Relaxed crystal structures

Tl2Mn3S6 (C2/m), relaxed in r2SCAN:
{"group": "C2/m", "cell": {"a": 6.109, "b": 10.599, "c": 7.689, "beta": 105.54}, "sites": [["Tl", "4g", 0, 0.1661, 0], ["Mn", "2c", 0, 0, 0.5], ["Mn", "4h", 0, 0.3311, 0.5], ["S", "4i", 0.2741, 0, 0.3254], ["S", "8j", 0.2274, 0.1659, 0.6791]]}

MnTi2S6 (P-31m), relaxed in r2SCAN:
{"group": "P-31m", "cell": {"a": 5.871, "c": 6.053}, "sites": [["Mn", "1a", 0, 0, 0], ["Ti", "2c", "1/3", "2/3", 0], ["S", "6k", 0.3243, 0, 0.229]]}

MnTiSe4 (P2/m), relaxed in r2SCAN:
{"group": "P2/m", "cell": {"a": 6.1, "b": 3.559, "c": 6.322, "beta": 90.42}, "sites": [["Mn", "1a", 0, 0, 0], ["Ti", "1e", 0.5, 0.5, 0], ["Se", "2m", 0.327, 0, 0.762], ["Se", "2n", 0.1608, 0.5, 0.2311]]}

MnTiSe4 (P-3m1), relaxed in r2SCAN:
{"group": "P-3m1", "cell": {"a": 3.562, "c": 12.49}, "sites": [["Mn", "1a", 0, 0, 0], ["Ti", "1b", 0, 0, 0.5], ["Se", "2d", "1/3", "2/3", 0.1114], ["Se", "2d", "1/3", "2/3", 0.6216]]}
